Relaxed structures from a DFT study of C at the coincidence interface of Ru(0001) with TiN(001)

They can include metastable forms and reference structures, such as a clean host or a free molecule. Learned potentials proposed many of the starting structures, and made any amorphous part.

A slab (CN44Ru96Ti44), relaxed in r2SCAN with the first 38 atoms held:
185
Lattice="-2.7043 9.368 0 -10.8172 0 0 0 0 32.19" pbc="T T F"
N -4.201 0.799 12.841
Ti -6.295 1.341 12.812
Ti -3.885 2.95 12.849
N -5.932 3.42 12.803
Ti -7.97 3.885 12.824
Ti -5.561 5.494 12.841
N -7.658 6.037 12.838
N -5.207 7.596 12.832
Ti -7.274 8.098 12.827
N -9.36 8.602 12.834
Ti -2.168 0.465 12.855
N -8.354 1.766 12.853
N -1.807 2.53 12.89
N -10.05 4.297 12.887
Ti -1.456 4.745 12.945
N -3.506 5.061 12.86
Ti -9.691 6.379 12.852
N -11.797 6.827 12.91
Ti -3.165 7.312 12.892
Ti -11.395 8.887 12.901
N -2.778 9.357 12.914
Ti -10.409 2.086 12.95
Ru -7.976 2.171 14.945
Ru -5.228 7.061 14.946
Ru -3.906 0.036 14.987
Ru -2.406 2.287 15.001
Ru -9.383 4.516 14.982
Ru -3.836 4.66 14.959
Ru -7.951 6.779 14.987
Ru -9.302 9.159 14.955
Ru -5.298 2.245 15.125
Ru -6.622 4.506 15.125
Ru -3.728 9.281 15.093
Ru -10.725 6.883 15.151
Ru -2.468 6.917 15.277
Ru -12.013 9.252 15.31
Ru -10.657 2.24 15.373
Ru -11.979 4.565 15.367
N -2.115 0.434 6.515
N -6.299 1.29 6.502
N -10.48 2.142 6.517
N -3.836 2.989 6.509
N -8.022 3.845 6.506
N -1.379 4.692 6.519
N -5.558 5.545 6.503
N -9.744 6.399 6.513
N -3.098 7.245 6.519
N -7.281 8.102 6.5
N -11.465 8.956 6.518
Ti -0.028 0.013 6.684
Ti -4.201 0.859 6.661
Ti -8.397 1.716 6.673
Ti -1.742 2.568 6.682
Ti -5.929 3.415 6.654
Ti -10.115 4.267 6.68
Ti -3.462 5.119 6.675
Ti -7.658 5.972 6.66
Ti -11.83 6.822 6.683
Ti -5.184 7.672 6.668
Ti -9.378 8.53 6.667
N -4.208 0.861 8.631
Ti -6.301 1.29 8.648
N -8.392 1.713 8.649
N -5.929 3.417 8.622
Ti -5.556 5.542 8.647
N -7.65 5.972 8.63
N -5.189 7.675 8.641
Ti -7.281 8.1 8.647
N -9.373 8.526 8.639
N -0.027 0.012 8.661
Ti -2.117 0.436 8.664
Ti -10.481 2.137 8.674
N -1.746 2.568 8.663
Ti -3.837 2.987 8.655
Ti -8.022 3.848 8.653
N -10.112 4.267 8.662
Ti -1.377 4.697 8.676
N -3.466 5.121 8.652
Ti -9.741 6.398 8.661
N -11.831 6.823 8.659
Ti -3.099 7.255 8.672
Ti -11.465 8.948 8.671
Ti -4.198 0.841 10.709
Ti -8.397 1.725 10.735
Ti -5.926 3.421 10.699
Ti -3.467 5.105 10.74
Ti -7.655 5.995 10.706
Ti -5.185 7.648 10.725
Ti -9.378 8.552 10.721
Ti -0.029 0.018 10.755
N -2.116 0.432 10.781
N -6.299 1.293 10.753
N -10.481 2.142 10.817
Ti -1.742 2.576 10.768
N -3.837 2.981 10.77
N -8.021 3.852 10.761
Ti -10.118 4.257 10.772
N -1.377 4.692 10.818
N -5.56 5.541 10.76
N -9.742 6.402 10.78
Ti -11.83 6.813 10.754
N -3.097 7.245 10.8
N -7.282 8.102 10.755
N -11.467 8.955 10.802
Ru -5.228 0.676 17.149
Ru -6.589 7.729 17.114
Ru -7.894 0.671 17.224
Ru -2.519 0.674 17.171
Ru -6.589 3 17.209
Ru -3.878 3.027 17.192
Ru -7.928 5.332 17.173
Ru -5.232 5.387 17.169
Ru -9.263 7.675 17.16
Ru -3.895 7.701 17.21
Ru -9.246 3.034 17.273
Ru -1.205 3.011 17.35
Ru -10.598 5.376 17.301
Ru -2.553 5.355 17.303
Ru -11.978 7.713 17.339
Ru -10.645 0.681 17.352
Ru -5.229 2.239 19.34
Ru -6.574 4.582 19.34
Ru -3.909 4.575 19.345
Ru -7.923 6.923 19.328
Ru -5.25 6.925 19.32
Ru -9.27 9.256 19.335
Ru -6.589 9.265 19.322
Ru -7.923 2.232 19.353
Ru -2.56 2.228 19.352
Ru -10.626 2.257 19.395
Ru -11.99 4.597 19.394
Ru -9.272 4.583 19.374
Ru -10.621 6.929 19.377
Ru -2.541 6.928 19.384
Ru -11.974 9.276 19.392
Ru -3.903 9.258 19.358
Ru -10.646 0.679 21.503
Ru -7.925 0.677 21.504
Ru -5.23 0.685 21.485
Ru -2.535 0.682 21.493
Ru -9.283 3.027 21.515
Ru -6.577 3.028 21.503
Ru -3.887 3.028 21.522
Ru -1.184 3.024 21.492
Ru -10.635 5.362 21.519
Ru -7.925 5.368 21.494
Ru -5.236 5.368 21.514
Ru -2.541 5.365 21.506
Ru -11.993 7.706 21.513
Ru -9.275 7.712 21.492
Ru -6.588 7.714 21.474
Ru -3.886 7.711 21.487
Ru -7.943 2.239 23.605
Ru -2.519 2.235 23.608
Ru -10.643 2.252 23.643
Ru -11.997 4.583 23.645
Ru -9.284 4.585 23.638
Ru -10.638 6.931 23.636
Ru -7.934 6.932 23.633
Ru -5.235 6.944 23.599
Ru -2.537 6.931 23.644
Ru -11.991 9.274 23.642
Ru -9.29 9.273 23.634
Ru -6.589 9.27 23.633
Ru -3.885 9.269 23.64
Ru -5.236 2.244 23.655
Ru -6.585 4.588 23.659
Ru -3.888 4.587 23.651
Ru -5.234 0.632 25.69
Ru -10.633 0.686 25.676
Ru -7.935 0.69 25.683
Ru -2.542 0.683 25.678
Ru -9.285 3.028 25.683
Ru -1.183 3.03 25.679
Ru -10.647 5.366 25.683
Ru -7.98 5.397 25.689
Ru -2.481 5.399 25.691
Ru -12.003 7.7 25.679
Ru -9.282 7.708 25.679
Ru -6.597 7.708 25.678
Ru -3.871 7.704 25.679
Ru -6.658 2.98 25.797
Ru -3.805 2.973 25.795
Ru -5.242 5.463 25.803
C -5.225 3.814 26.767

A slab (CN44Ru96Ti44), relaxed in r2SCAN with the first 38 atoms held:
185
Lattice="-2.7043 9.368 0 -10.8172 0 0 0 0 32.19" pbc="T T F"
N -4.201 0.799 12.841
Ti -6.295 1.341 12.812
Ti -3.885 2.95 12.849
N -5.932 3.42 12.803
Ti -7.97 3.885 12.824
Ti -5.561 5.494 12.841
N -7.658 6.037 12.838
N -5.207 7.596 12.832
Ti -7.274 8.098 12.827
N -9.36 8.602 12.834
Ti -2.168 0.465 12.855
N -8.354 1.766 12.853
N -1.807 2.53 12.89
N -10.05 4.297 12.887
Ti -1.456 4.745 12.945
N -3.506 5.061 12.86
Ti -9.691 6.379 12.852
N -11.797 6.827 12.91
Ti -3.165 7.312 12.892
Ti -11.395 8.887 12.901
N -2.778 9.357 12.914
Ti -10.409 2.086 12.95
Ru -7.976 2.171 14.945
Ru -5.228 7.061 14.946
Ru -3.906 0.036 14.987
Ru -2.406 2.287 15.001
Ru -9.383 4.516 14.982
Ru -3.836 4.66 14.959
Ru -7.951 6.779 14.987
Ru -9.302 9.159 14.955
Ru -5.298 2.245 15.125
Ru -6.622 4.506 15.125
Ru -3.728 9.281 15.093
Ru -10.725 6.883 15.151
Ru -2.468 6.917 15.277
Ru -12.013 9.252 15.31
Ru -10.657 2.24 15.373
Ru -11.979 4.565 15.367
C -5.565 5.554 5.375
N -2.113 0.428 6.513
N -6.302 1.298 6.498
N -10.479 2.141 6.523
N -3.833 2.985 6.521
N -8.031 3.841 6.522
N -1.383 4.693 6.517
N -9.741 6.4 6.511
N -3.093 7.25 6.534
N -7.287 8.11 6.513
N -11.469 8.96 6.523
Ti -5.934 3.315 6.599
Ti -3.371 5.094 6.615
Ti -7.752 5.999 6.599
Ti -5.18 7.773 6.61
Ti -0.012 0.017 6.687
Ti -4.203 0.86 6.67
Ti -8.414 1.715 6.678
Ti -1.749 2.544 6.688
Ti -10.13 4.243 6.684
N -5.559 5.547 6.665
Ti -11.817 6.849 6.685
Ti -9.374 8.556 6.672
N -4.209 0.861 8.634
N -5.931 3.403 8.614
Ti -8.015 3.864 8.646
N -3.454 5.119 8.643
Ti -5.558 5.545 8.589
N -7.666 5.977 8.622
N -5.188 7.688 8.633
N -9.374 8.525 8.643
N -0.025 0.012 8.665
Ti -2.11 0.441 8.68
Ti -6.311 1.288 8.665
N -8.395 1.714 8.653
Ti -10.48 2.137 8.684
N -1.746 2.571 8.667
Ti -3.841 3.004 8.661
N -10.109 4.264 8.666
Ti -1.366 4.699 8.683
Ti -9.755 6.399 8.667
N -11.835 6.826 8.662
Ti -3.107 7.244 8.664
Ti -7.276 8.08 8.651
Ti -11.468 8.945 8.682
Ti -4.199 0.842 10.707
Ti -8.396 1.725 10.739
Ti -5.925 3.417 10.715
N -5.559 5.542 10.744
Ti -7.657 5.993 10.726
Ti -5.186 7.656 10.741
Ti -9.374 8.554 10.72
Ti -0.03 0.018 10.759
N -2.117 0.426 10.782
N -6.298 1.299 10.755
N -10.48 2.142 10.822
Ti -1.746 2.572 10.767
N -3.838 2.983 10.772
N -8.019 3.853 10.76
Ti -10.121 4.255 10.772
N -1.381 4.693 10.816
Ti -3.46 5.107 10.76
N -9.737 6.4 10.778
Ti -11.828 6.817 10.754
N -3.098 7.244 10.8
N -7.281 8.101 10.757
N -11.467 8.956 10.807
Ru -6.583 7.725 17.114
Ru -7.892 0.667 17.225
Ru -5.225 0.673 17.15
Ru -2.514 0.67 17.174
Ru -6.585 2.996 17.204
Ru -3.874 3.024 17.188
Ru -7.925 5.328 17.175
Ru -5.228 5.384 17.168
Ru -9.261 7.672 17.159
Ru -3.892 7.698 17.211
Ru -9.243 3.028 17.275
Ru -10.595 5.373 17.299
Ru -2.549 5.352 17.303
Ru -11.974 7.71 17.338
Ru -10.641 0.677 17.354
Ru -1.2 3.007 17.352
Ru -5.223 2.229 19.334
Ru -6.569 4.577 19.334
Ru -3.9 4.569 19.34
Ru -7.917 6.916 19.322
Ru -5.243 6.92 19.325
Ru -9.265 9.248 19.331
Ru -6.581 9.256 19.319
Ru -10.621 2.249 19.4
Ru -7.918 2.225 19.356
Ru -2.551 2.219 19.356
Ru -11.982 4.589 19.391
Ru -9.268 4.577 19.37
Ru -10.615 6.922 19.378
Ru -2.535 6.923 19.382
Ru -11.968 9.27 19.396
Ru -3.897 9.252 19.363
Ru -10.637 0.669 21.51
Ru -7.918 0.671 21.513
Ru -5.221 0.672 21.477
Ru -2.526 0.674 21.505
Ru -9.273 3.014 21.525
Ru -6.571 3.015 21.484
Ru -3.876 3.017 21.504
Ru -1.177 3.012 21.502
Ru -10.627 5.356 21.521
Ru -7.92 5.359 21.487
Ru -5.227 5.361 21.497
Ru -2.529 5.356 21.501
Ru -11.982 7.696 21.518
Ru -9.269 7.698 21.493
Ru -6.577 7.7 21.482
Ru -3.88 7.7 21.499
Ru -10.633 2.234 23.649
Ru -7.921 2.233 23.64
Ru -5.226 2.229 23.643
Ru -2.524 2.233 23.644
Ru -11.987 4.574 23.649
Ru -9.273 4.577 23.642
Ru -6.576 4.574 23.643
Ru -3.876 4.575 23.639
Ru -10.626 6.919 23.645
Ru -7.925 6.917 23.638
Ru -5.228 6.916 23.637
Ru -2.524 6.917 23.647
Ru -11.982 9.26 23.646
Ru -9.275 9.258 23.638
Ru -6.58 9.255 23.636
Ru -3.877 9.258 23.644
Ru -10.629 0.667 25.685
Ru -7.925 0.669 25.686
Ru -5.219 0.669 25.685
Ru -2.525 0.672 25.686
Ru -9.28 3.013 25.689
Ru -6.571 3.012 25.685
Ru -3.877 3.012 25.687
Ru -1.165 3.01 25.685
Ru -10.634 5.355 25.688
Ru -7.923 5.355 25.686
Ru -5.227 5.353 25.687
Ru -2.518 5.356 25.684
Ru -11.983 7.693 25.685
Ru -9.275 7.694 25.686
Ru -6.574 7.694 25.685
Ru -3.874 7.7 25.684

A slab (CN44Ru96Ti44), relaxed in r2SCAN with the first 38 atoms held:
185
Lattice="-2.7043 9.368 0 -10.8172 0 0 0 0 32.19" pbc="T T F"
N -4.201 0.799 12.841
Ti -6.295 1.341 12.812
Ti -3.885 2.95 12.849
N -5.932 3.42 12.803
Ti -7.97 3.885 12.824
Ti -5.561 5.494 12.841
N -7.658 6.037 12.838
N -5.207 7.596 12.832
Ti -7.274 8.098 12.827
N -9.36 8.602 12.834
Ti -2.168 0.465 12.855
N -8.354 1.766 12.853
N -1.807 2.53 12.89
N -10.05 4.297 12.887
Ti -1.456 4.745 12.945
N -3.506 5.061 12.86
Ti -9.691 6.379 12.852
N -11.797 6.827 12.91
Ti -3.165 7.312 12.892
Ti -11.395 8.887 12.901
N -2.778 9.357 12.914
Ti -10.409 2.086 12.95
Ru -7.976 2.171 14.945
Ru -5.228 7.061 14.946
Ru -3.906 0.036 14.987
Ru -2.406 2.287 15.001
Ru -9.383 4.516 14.982
Ru -3.836 4.66 14.959
Ru -7.951 6.779 14.987
Ru -9.302 9.159 14.955
Ru -5.298 2.245 15.125
Ru -6.622 4.506 15.125
Ru -3.728 9.281 15.093
Ru -10.725 6.883 15.151
Ru -2.468 6.917 15.277
Ru -12.013 9.252 15.31
Ru -10.657 2.24 15.373
Ru -11.979 4.565 15.367
N -2.115 0.435 6.515
N -6.3 1.291 6.502
N -10.48 2.143 6.518
N -3.836 2.99 6.509
N -8.023 3.846 6.506
N -1.379 4.693 6.519
N -5.559 5.546 6.503
N -9.744 6.4 6.513
N -3.099 7.246 6.519
N -7.282 8.103 6.5
N -11.465 8.956 6.518
Ti -0.028 0.013 6.684
Ti -4.201 0.861 6.661
Ti -8.398 1.717 6.674
Ti -1.743 2.569 6.682
Ti -5.93 3.416 6.655
Ti -10.116 4.268 6.681
Ti -3.462 5.12 6.676
Ti -7.658 5.973 6.661
Ti -11.831 6.823 6.683
Ti -5.185 7.672 6.668
Ti -9.378 8.531 6.667
N -4.208 0.862 8.631
Ti -6.301 1.291 8.649
N -8.392 1.713 8.649
N -5.929 3.417 8.622
Ti -5.556 5.543 8.648
N -7.65 5.973 8.63
N -5.189 7.675 8.641
Ti -7.281 8.1 8.647
N -9.373 8.527 8.639
N -0.028 0.013 8.661
Ti -2.118 0.437 8.664
Ti -10.481 2.137 8.674
N -1.746 2.568 8.664
Ti -3.837 2.988 8.655
Ti -8.022 3.849 8.653
N -10.112 4.268 8.662
Ti -1.378 4.698 8.676
N -3.466 5.122 8.652
Ti -9.741 6.399 8.662
N -11.831 6.823 8.659
Ti -3.099 7.255 8.673
Ti -11.465 8.949 8.672
Ti -4.198 0.841 10.709
Ti -8.398 1.726 10.735
Ti -5.926 3.421 10.699
Ti -3.467 5.106 10.74
Ti -7.655 5.995 10.707
Ti -5.185 7.648 10.725
Ti -9.379 8.552 10.721
Ti -0.03 0.018 10.755
N -2.116 0.432 10.781
N -6.299 1.293 10.754
N -10.481 2.142 10.817
Ti -1.742 2.576 10.769
N -3.837 2.981 10.771
N -8.021 3.853 10.761
Ti -10.118 4.258 10.772
N -1.377 4.692 10.819
N -5.56 5.541 10.761
N -9.743 6.402 10.78
Ti -11.83 6.813 10.754
N -3.097 7.245 10.8
N -7.282 8.102 10.755
N -11.467 8.956 10.802
Ru -6.584 7.727 17.114
Ru -7.891 0.666 17.225
Ru -5.225 0.673 17.151
Ru -2.513 0.671 17.181
Ru -6.584 2.996 17.21
Ru -3.872 3.022 17.191
Ru -7.924 5.327 17.177
Ru -5.227 5.385 17.17
Ru -9.261 7.67 17.159
Ru -3.892 7.699 17.212
Ru -9.244 3.027 17.276
Ru -10.596 5.373 17.299
Ru -2.548 5.354 17.305
Ru -11.974 7.713 17.339
Ru -10.641 0.678 17.36
Ru -1.199 3.008 17.357
Ru -5.221 2.231 19.341
Ru -6.567 4.577 19.337
Ru -3.899 4.57 19.348
Ru -7.914 6.916 19.323
Ru -5.241 6.919 19.333
Ru -9.264 9.251 19.335
Ru -6.579 9.256 19.317
Ru -7.916 2.226 19.361
Ru -2.552 2.222 19.363
Ru -10.617 2.25 19.408
Ru -11.981 4.589 19.394
Ru -9.265 4.577 19.374
Ru -10.614 6.92 19.38
Ru -2.535 6.921 19.388
Ru -3.895 9.249 19.371
Ru -11.965 9.272 19.398
Ru -10.629 0.667 21.513
Ru -7.913 0.67 21.51
Ru -5.221 0.668 21.474
Ru -2.533 0.671 21.506
Ru -9.268 3.015 21.514
Ru -6.568 3.012 21.494
Ru -3.878 3.019 21.493
Ru -1.175 3.018 21.507
Ru -10.626 5.358 21.518
Ru -7.919 5.359 21.491
Ru -5.224 5.362 21.506
Ru -2.526 5.36 21.505
Ru -11.978 7.695 21.51
Ru -9.267 7.697 21.486
Ru -6.579 7.699 21.476
Ru -3.882 7.696 21.486
Ru -7.933 2.239 23.649
Ru -10.59 2.256 23.636
Ru -2.565 2.255 23.629
Ru -6.579 4.574 23.643
Ru -10.613 6.921 23.638
Ru -7.93 6.917 23.632
Ru -6.589 9.247 23.646
Ru -3.877 9.216 23.625
Ru -9.273 9.254 23.631
Ru -5.206 2.236 23.654
Ru -11.98 4.586 23.657
Ru -9.27 4.56 23.652
Ru -3.876 4.558 23.654
Ru -5.216 6.93 23.65
Ru -2.539 6.933 23.653
Ru -11.97 9.251 23.652
C -1.171 1.442 25.013
Ru -7.915 0.675 25.685
Ru -5.231 0.67 25.688
Ru -9.218 3.048 25.743
Ru -6.571 3.013 25.691
Ru -3.925 3.046 25.742
Ru -7.929 5.343 25.689
Ru -10.608 5.359 25.689
Ru -5.224 5.353 25.691
Ru -2.531 5.368 25.684
Ru -3.88 7.648 25.738
Ru -11.977 7.677 25.683
Ru -9.262 7.697 25.689
Ru -6.586 7.683 25.689
Ru -1.167 3.209 25.85
Ru -10.456 0.563 25.852
Ru -2.691 0.57 25.861

A slab (CN44Ru96Ti44), relaxed in r2SCAN with the first 38 atoms held:
185
Lattice="-2.7043 9.368 0 -10.8172 0 0 0 0 32.19" pbc="T T F"
N -4.201 0.799 12.841
Ti -6.295 1.341 12.812
Ti -3.885 2.95 12.849
N -5.932 3.42 12.803
Ti -7.97 3.885 12.824
Ti -5.561 5.494 12.841
N -7.658 6.037 12.838
N -5.207 7.596 12.832
Ti -7.274 8.098 12.827
N -9.36 8.602 12.834
Ti -2.168 0.465 12.855
N -8.354 1.766 12.853
N -1.807 2.53 12.89
N -10.05 4.297 12.887
Ti -1.456 4.745 12.945
N -3.506 5.061 12.86
Ti -9.691 6.379 12.852
N -11.797 6.827 12.91
Ti -3.165 7.312 12.892
Ti -11.395 8.887 12.901
N -2.778 9.357 12.914
Ti -10.409 2.086 12.95
Ru -7.976 2.171 14.945
Ru -5.228 7.061 14.946
Ru -3.906 0.036 14.987
Ru -2.406 2.287 15.001
Ru -9.383 4.516 14.982
Ru -3.836 4.66 14.959
Ru -7.951 6.779 14.987
Ru -9.302 9.159 14.955
Ru -5.298 2.245 15.125
Ru -6.622 4.506 15.125
Ru -3.728 9.281 15.093
Ru -10.725 6.883 15.151
Ru -2.468 6.917 15.277
Ru -12.013 9.252 15.31
Ru -10.657 2.24 15.373
Ru -11.979 4.565 15.367
C -6.29 1.302 5.373
N -2.119 0.434 6.512
N -10.478 2.142 6.516
N -3.828 2.995 6.526
N -8.027 3.851 6.518
N -1.383 4.694 6.525
N -5.558 5.538 6.499
N -9.747 6.405 6.51
N -3.097 7.242 6.524
N -7.278 8.095 6.513
N -11.471 8.95 6.532
Ti -4.11 0.833 6.599
Ti -8.489 1.742 6.613
Ti -5.925 3.517 6.597
Ti -9.386 8.426 6.612
N -6.299 1.287 6.662
Ti -1.731 2.591 6.685
Ti -10.111 4.292 6.686
Ti -3.446 5.122 6.68
Ti -7.657 5.971 6.668
Ti -11.849 6.819 6.686
Ti -5.19 7.648 6.673
Ti -2.746 9.354 6.685
N -4.193 0.856 8.623
Ti -6.301 1.291 8.588
N -8.405 1.715 8.64
Ti -3.845 2.972 8.649
N -5.929 3.431 8.613
N -7.65 5.972 8.633
N -5.19 7.677 8.644
N -9.376 8.514 8.632
N -0.025 0.01 8.663
Ti -2.106 0.437 8.67
Ti -10.493 2.135 8.68
N -1.75 2.571 8.667
Ti -8.018 3.83 8.658
N -10.113 4.264 8.666
Ti -1.38 4.696 8.686
N -3.464 5.12 8.655
Ti -5.547 5.545 8.663
Ti -9.751 6.392 8.677
N -11.835 6.823 8.662
Ti -3.098 7.258 8.683
Ti -7.287 8.119 8.651
Ti -11.458 8.96 8.662
Ti -4.197 0.844 10.728
N -6.3 1.291 10.738
Ti -5.926 3.425 10.714
Ti -3.468 5.107 10.742
Ti -7.654 5.994 10.705
Ti -5.19 7.646 10.723
Ti -9.378 8.542 10.737
Ti -0.033 0.013 10.755
N -2.122 0.434 10.779
Ti -8.406 1.723 10.754
N -10.477 2.141 10.815
Ti -1.74 2.577 10.769
N -3.84 2.98 10.769
N -8.02 3.85 10.762
Ti -10.115 4.262 10.769
N -1.378 4.692 10.823
N -5.56 5.535 10.762
N -9.742 6.407 10.781
Ti -11.83 6.814 10.757
N -3.097 7.244 10.805
N -7.283 8.103 10.757
N -11.467 8.955 10.802
Ru -6.584 7.726 17.113
Ru -7.892 0.667 17.226
Ru -5.226 0.673 17.151
Ru -2.515 0.67 17.175
Ru -6.586 2.996 17.204
Ru -3.875 3.025 17.189
Ru -7.926 5.328 17.176
Ru -5.228 5.384 17.166
Ru -9.263 7.671 17.16
Ru -3.892 7.698 17.212
Ru -9.246 3.029 17.277
Ru -10.595 5.373 17.299
Ru -2.55 5.352 17.303
Ru -11.974 7.711 17.338
Ru -10.641 0.678 17.354
Ru -1.2 3.007 17.352
Ru -5.223 2.23 19.334
Ru -6.57 4.577 19.334
Ru -3.901 4.57 19.341
Ru -7.917 6.917 19.322
Ru -5.244 6.92 19.325
Ru -9.265 9.248 19.331
Ru -6.582 9.256 19.318
Ru -10.621 2.249 19.401
Ru -7.919 2.226 19.356
Ru -2.552 2.22 19.355
Ru -11.983 4.589 19.391
Ru -9.268 4.577 19.372
Ru -10.616 6.923 19.379
Ru -2.536 6.923 19.381
Ru -11.969 9.271 19.398
Ru -3.898 9.253 19.364
Ru -10.637 0.67 21.511
Ru -7.918 0.672 21.513
Ru -5.221 0.672 21.478
Ru -2.526 0.674 21.505
Ru -9.274 3.015 21.526
Ru -6.571 3.016 21.485
Ru -3.877 3.018 21.505
Ru -1.177 3.012 21.503
Ru -10.628 5.357 21.521
Ru -7.92 5.36 21.488
Ru -5.227 5.362 21.496
Ru -2.529 5.356 21.501
Ru -11.983 7.696 21.518
Ru -9.269 7.699 21.494
Ru -6.578 7.701 21.482
Ru -3.88 7.7 21.499
Ru -10.633 2.235 23.65
Ru -7.921 2.234 23.64
Ru -5.226 2.23 23.644
Ru -2.524 2.233 23.644
Ru -11.987 4.575 23.65
Ru -9.274 4.577 23.644
Ru -6.576 4.575 23.644
Ru -3.876 4.575 23.64
Ru -10.626 6.92 23.646
Ru -7.926 6.918 23.639
Ru -5.228 6.916 23.638
Ru -2.525 6.918 23.648
Ru -11.982 9.261 23.647
Ru -9.275 9.259 23.638
Ru -6.58 9.256 23.637
Ru -3.877 9.259 23.645
Ru -10.63 0.667 25.685
Ru -7.925 0.67 25.687
Ru -5.219 0.67 25.686
Ru -2.525 0.672 25.687
Ru -9.28 3.014 25.69
Ru -6.572 3.013 25.686
Ru -3.877 3.012 25.688
Ru -1.165 3.01 25.686
Ru -10.634 5.356 25.689
Ru -7.923 5.355 25.687
Ru -5.227 5.353 25.688
Ru -2.518 5.356 25.685
Ru -11.983 7.694 25.686
Ru -9.276 7.695 25.687
Ru -6.574 7.695 25.686
Ru -3.874 7.7 25.685

A slab (CN44Ru96Ti44), relaxed in r2SCAN with the first 38 atoms held:
185
Lattice="-2.7043 9.368 0 -10.8172 0 0 0 0 32.19" pbc="T T F"
N -4.201 0.799 12.841
Ti -6.295 1.341 12.812
Ti -3.885 2.95 12.849
N -5.932 3.42 12.803
Ti -7.97 3.885 12.824
Ti -5.561 5.494 12.841
N -7.658 6.037 12.838
N -5.207 7.596 12.832
Ti -7.274 8.098 12.827
N -9.36 8.602 12.834
Ti -2.168 0.465 12.855
N -8.354 1.766 12.853
N -1.807 2.53 12.89
N -10.05 4.297 12.887
Ti -1.456 4.745 12.945
N -3.506 5.061 12.86
Ti -9.691 6.379 12.852
N -11.797 6.827 12.91
Ti -3.165 7.312 12.892
Ti -11.395 8.887 12.901
N -2.778 9.357 12.914
Ti -10.409 2.086 12.95
Ru -7.976 2.171 14.945
Ru -5.228 7.061 14.946
Ru -3.906 0.036 14.987
Ru -2.406 2.287 15.001
Ru -9.383 4.516 14.982
Ru -3.836 4.66 14.959
Ru -7.951 6.779 14.987
Ru -9.302 9.159 14.955
Ru -5.298 2.245 15.125
Ru -6.622 4.506 15.125
Ru -3.728 9.281 15.093
Ru -10.725 6.883 15.151
Ru -2.468 6.917 15.277
Ru -12.013 9.252 15.31
Ru -10.657 2.24 15.373
Ru -11.979 4.565 15.367
C -11.472 9.044 5.394
N -2.109 0.437 6.513
N -6.288 1.298 6.521
N -10.488 2.156 6.535
N -3.839 2.992 6.516
N -8.021 3.839 6.502
N -1.383 4.699 6.515
N -5.556 5.543 6.506
N -9.741 6.397 6.521
N -3.102 7.241 6.534
N -7.286 8.103 6.497
Ti -0.115 0.048 6.616
Ti -8.394 1.805 6.606
Ti -11.843 6.716 6.635
Ti -9.281 8.505 6.606
Ti -4.186 0.887 6.665
Ti -1.739 2.599 6.69
Ti -5.914 3.421 6.658
Ti -10.113 4.269 6.688
Ti -3.482 5.116 6.68
Ti -7.662 5.952 6.664
Ti -5.196 7.646 6.669
N -11.462 8.954 6.684
N -0.041 0.018 8.649
N -4.21 0.865 8.634
Ti -6.31 1.277 8.642
N -8.39 1.728 8.641
N -5.927 3.416 8.625
N -7.649 5.974 8.632
N -11.833 6.811 8.648
N -5.185 7.673 8.644
N -9.358 8.524 8.63
Ti -11.467 8.956 8.609
Ti -2.125 0.435 8.671
Ti -10.475 2.119 8.682
N -1.747 2.566 8.669
Ti -3.841 2.985 8.666
Ti -8.015 3.85 8.665
N -10.112 4.268 8.665
Ti -1.385 4.693 8.692
N -3.469 5.123 8.655
Ti -5.554 5.546 8.657
Ti -9.746 6.417 8.664
Ti -3.092 7.273 8.663
Ti -7.264 8.101 8.653
Ti -4.195 0.843 10.709
Ti -5.927 3.423 10.701
Ti -3.468 5.107 10.742
Ti -7.658 5.995 10.704
Ti -5.189 7.644 10.723
Ti -9.372 8.55 10.742
Ti -0.027 0.016 10.78
N -2.11 0.43 10.779
N -6.302 1.293 10.753
Ti -8.399 1.729 10.754
N -10.48 2.142 10.82
Ti -1.738 2.583 10.766
N -3.838 2.981 10.775
N -8.02 3.848 10.761
Ti -10.115 4.258 10.768
N -1.377 4.697 10.822
N -5.56 5.54 10.765
N -9.743 6.403 10.781
Ti -11.831 6.799 10.768
N -3.095 7.246 10.8
N -7.288 8.105 10.755
N -11.469 8.957 10.785
Ru -6.584 7.725 17.114
Ru -7.893 0.667 17.227
Ru -5.226 0.672 17.15
Ru -2.514 0.669 17.174
Ru -6.587 2.995 17.205
Ru -3.875 3.023 17.189
Ru -7.926 5.328 17.176
Ru -5.228 5.383 17.166
Ru -9.262 7.672 17.159
Ru -3.892 7.698 17.212
Ru -9.244 3.029 17.275
Ru -10.595 5.372 17.3
Ru -2.55 5.352 17.303
Ru -11.974 7.711 17.338
Ru -10.642 0.678 17.355
Ru -1.2 3.007 17.351
Ru -5.224 2.23 19.334
Ru -6.57 4.577 19.333
Ru -3.901 4.569 19.34
Ru -7.917 6.916 19.322
Ru -5.244 6.92 19.324
Ru -9.266 9.248 19.331
Ru -6.582 9.256 19.317
Ru -10.622 2.249 19.401
Ru -7.919 2.225 19.357
Ru -2.552 2.219 19.355
Ru -11.983 4.589 19.391
Ru -9.268 4.576 19.371
Ru -10.617 6.923 19.379
Ru -2.535 6.923 19.381
Ru -11.969 9.271 19.397
Ru -3.898 9.252 19.363
Ru -10.638 0.67 21.511
Ru -7.918 0.671 21.514
Ru -5.221 0.672 21.478
Ru -2.526 0.674 21.504
Ru -9.274 3.014 21.525
Ru -6.571 3.016 21.485
Ru -3.877 3.018 21.505
Ru -1.177 3.012 21.503
Ru -10.628 5.357 21.521
Ru -7.92 5.36 21.488
Ru -5.228 5.361 21.496
Ru -2.529 5.356 21.501
Ru -11.983 7.696 21.518
Ru -9.269 7.699 21.493
Ru -6.578 7.701 21.482
Ru -3.881 7.7 21.499
Ru -10.634 2.235 23.649
Ru -7.921 2.234 23.64
Ru -5.226 2.229 23.643
Ru -2.525 2.233 23.644
Ru -11.988 4.575 23.65
Ru -9.274 4.577 23.643
Ru -6.576 4.575 23.644
Ru -3.877 4.575 23.64
Ru -10.627 6.92 23.646
Ru -7.926 6.918 23.638
Ru -5.229 6.916 23.637
Ru -2.525 6.917 23.648
Ru -11.983 9.261 23.647
Ru -9.276 9.259 23.638
Ru -6.58 9.256 23.637
Ru -3.878 9.259 23.645
Ru -10.63 0.667 25.685
Ru -7.925 0.67 25.687
Ru -5.22 0.67 25.685
Ru -2.526 0.672 25.687
Ru -9.28 3.014 25.689
Ru -6.572 3.013 25.686
Ru -3.877 3.012 25.687
Ru -1.166 3.01 25.686
Ru -10.634 5.356 25.689
Ru -7.924 5.355 25.687
Ru -5.228 5.353 25.687
Ru -2.518 5.356 25.685
Ru -11.984 7.694 25.686
Ru -9.276 7.695 25.687
Ru -6.575 7.695 25.686
Ru -3.875 7.7 25.685
